Relaxed structures: In0.375Ga0.625As/AlAs0.75Sb0.25 on In0.375Ga0.625As(001)

Each layer is strained to the substrate's lattice, and an alloy is one quasirandom cell.

A superlattice of the two layers (Al24As42Ga15In9Sb6), relaxed in r2SCAN:
96
Lattice="8.2222 0 0 0 8.2222 0 0 0 34.7391" pbc="T T T"
Ga 8.219 4.145 0.579
Ga 4.09 0.04 0.723
Ga 4.118 4.06 0.654
In 0.025 8.195 0.684
As 2.043 4.183 2.004
As 6.183 4.179 2.01
As 6.071 8.145 2.148
As 2.156 8.148 2.192
Ga 6.13 6.12 3.538
In 2.072 2.111 3.603
In 6.152 2.094 3.59
Ga 2.092 6.111 3.551
As 8.22 6.152 4.889
As 4.114 6.052 5.009
As 8.22 2.05 5.126
As 4.115 2.168 5.199
Ga 4.114 4.155 6.594
In 8.22 4.165 6.6
In 0.001 8.153 6.598
In 4.112 8.179 6.582
As 2.163 4.135 8.082
As 6.06 4.134 8.082
As 2.062 8.212 8.198
As 6.162 8.212 8.198
Ga 2.094 2.098 9.512
Ga 6.129 2.1 9.509
Ga 2.096 6.136 9.51
Ga 6.129 6.134 9.507
As 8.221 6.059 10.802
As 8.22 2.181 10.85
As 4.115 6.161 10.921
As 4.114 2.064 10.972
Ga 0.003 4.156 12.326
Ga 4.11 4.15 12.341
Ga 4.12 8.184 12.325
In 8.209 8.203 12.281
As 2.057 4.206 13.724
As 6.167 4.208 13.719
As 2.142 8.126 13.745
As 6.078 8.133 13.789
In 2.091 2.046 15.208
In 6.135 2.078 15.237
Ga 2.071 6.176 15.216
Ga 6.15 6.152 15.237
As 0.011 6.185 16.625
As 4.098 6.168 16.666
As 0.014 2.032 16.759
As 4.099 2.046 16.854
Al 0.084 4.122 18.012
Al 4.019 4.149 18.096
Al 8.218 8.208 18.099
Al 4.116 8.18 18.15
As 2.02 4.109 19.511
As 2.033 8.213 19.496
As 6.192 8.22 19.546
Sb 6.194 4.119 19.561
Al 2.042 2.042 20.909
Al 1.962 6.168 20.864
Al 6.29 6.274 21.032
Al 6.176 1.957 21.063
As 0.057 2.035 22.395
As 4.051 2.033 22.379
As 0.077 6.182 22.433
Sb 4.066 6.175 22.415
Al 0.123 0.009 23.818
Al 0.105 4.097 23.798
Al 3.984 0.103 23.895
Al 4.001 3.996 23.874
As 2.031 0.016 25.349
Sb 6.183 0.014 25.332
As 2.034 4.091 25.346
Sb 6.182 4.092 25.337
Al 2.037 2.038 26.748
Al 2.051 6.182 26.733
Al 6.165 6.167 26.932
Al 6.181 2.051 26.954
As 0.064 2.036 28.221
As 4.047 2.029 28.211
As 0.06 6.185 28.233
As 4.046 6.192 28.221
Al 3.981 4.104 29.549
Al 0.036 0.024 29.642
Al 0.121 4.089 29.562
Al 4.074 0.007 29.658
As 6.182 0.043 31.016
Sb 6.157 4.08 31.005
As 2.041 0.03 31.081
As 2.056 4.075 31.059
Al 1.977 6.155 32.38
Al 6.264 6.267 32.43
Al 2.066 2.058 32.525
Al 6.152 1.972 32.577
As 0.021 6.112 33.836
As 0.011 2.117 33.908
Sb 4.106 6.19 33.899
As 4.097 2.023 33.989
